Relaxed crystal structures

ZnGeN2 (I-42d), relaxed in r2SCAN+rVV10:
{"group": "I-42d", "cell": {"a": 4.541, "c": 8.723}, "sites": [["Zn", "4a", 0, 0, 0], ["Ge", "4b", 0, 0, 0.5], ["N", "8d", 0.2818, 0.25, 0.125]]}

Zn2BPN4 (I-4), relaxed in r2SCAN+rVV10:
{"group": "I-4", "cell": {"a": 4.332, "c": 7.586}, "sites": [["Zn", "2a", 0, 0, 0], ["Zn", "2c", 0, 0.5, 0.25], ["B", "2b", 0, 0, 0.5], ["P", "2d", 0, 0.5, 0.75], ["N", "8g", 0.1723, 0.2426, 0.6223]]}

Zn3MoN4 (I-42m), relaxed in r2SCAN+rVV10:
{"group": "I-42m", "cell": {"a": 4.592, "c": 9.064}, "sites": [["Mo", "2a", 0, 0, 0], ["Zn", "2b", 0, 0, 0.5], ["Zn", "4d", 0, 0.5, 0.25], ["N", "8i", 0.2344, 0.2344, 0.1188]]}

ZnSi3C2N2 (P-4m2), relaxed in r2SCAN+rVV10:
{"group": "P-4m2", "cell": {"a": 3.036, "c": 8.876}, "sites": [["Zn", "1a", 0, 0, 0], ["N", "2g", 0, 0.5, 0.1485], ["Si", "2f", 0.5, 0.5, 0.254], ["C", "2g", 0, 0.5, 0.6238], ["Si", "1d", 0, 0, 0.5]]}

ZnBeGe2N4 (P-42m), relaxed in r2SCAN+rVV10:
{"group": "P-42m", "cell": {"a": 4.328, "c": 4.337}, "sites": [["Zn", "1a", 0, 0, 0], ["Be", "1d", 0.5, 0.5, 0], ["Ge", "2f", 0.5, 0, 0.5], ["N", "4n", 0.2672, 0.2672, 0.2523]]}

Zn2GaPN4 (I-42m), relaxed in r2SCAN:
{"group": "I-42m", "cell": {"a": 4.329, "c": 9.017}, "sites": [["Ga", "2a", 0, 0, 0], ["P", "2b", 0, 0, 0.5], ["Zn", "4d", 0, 0.5, 0.25], ["N", "8i", 0.2794, 0.2794, 0.1075]]}

Zn2BeMoN4 (I-4), relaxed in r2SCAN+rVV10:
{"group": "I-4", "cell": {"a": 4.478, "c": 8.6}, "sites": [["Zn", "2a", 0, 0, 0], ["Zn", "2c", 0, 0.5, 0.25], ["Be", "2b", 0, 0, 0.5], ["Mo", "2d", 0, 0.5, 0.75], ["N", "8g", 0.2095, 0.2401, 0.6208]]}

Zn2BeMoN4 (Pc), relaxed in r2SCAN+rVV10:
{"group": "Pn", "cell": {"a": 6.319, "b": 5.389, "c": 5.089, "beta": 90.39}, "sites": [["Mo", "2a", 0.125, 0.8261, 0], ["Be", "2a", 0.3743, 0.3286, -0.0003], ["Zn", "2a", 0.624, 0.8286, 0.0002], ["Zn", "2a", 0.8773, 0.3394, -0.0001], ["N", "2a", 0.1014, 0.8115, 0.3626], ["N", "2a", 0.388, 0.3164, 0.3457], ["N", "2a", 0.6492, 0.8418, 0.3975], ["N", "2a", 0.8613, 0.3594, 0.3983]]}

Zn2BeMoN4 (Pna21), relaxed in r2SCAN+rVV10:
{"group": "Pna2_1", "cell": {"a": 10.771, "b": 6.327, "c": 5.094}, "sites": [["Be", "4a", 0.1672, 0.0071, 0], ["Zn", "4a", 0.1669, 0.5054, 0.0011], ["Mo", "4a", 0.4128, 0.2609, -0.0001], ["Zn", "4a", 0.4145, 0.7514, 0.0004], ["N", "4a", 0.1629, 0.9913, 0.3453], ["N", "4a", 0.4049, 0.2807, 0.3627], ["N", "4a", 0.1751, 0.5178, 0.3975], ["N", "4a", 0.4202, 0.7349, 0.3983]]}
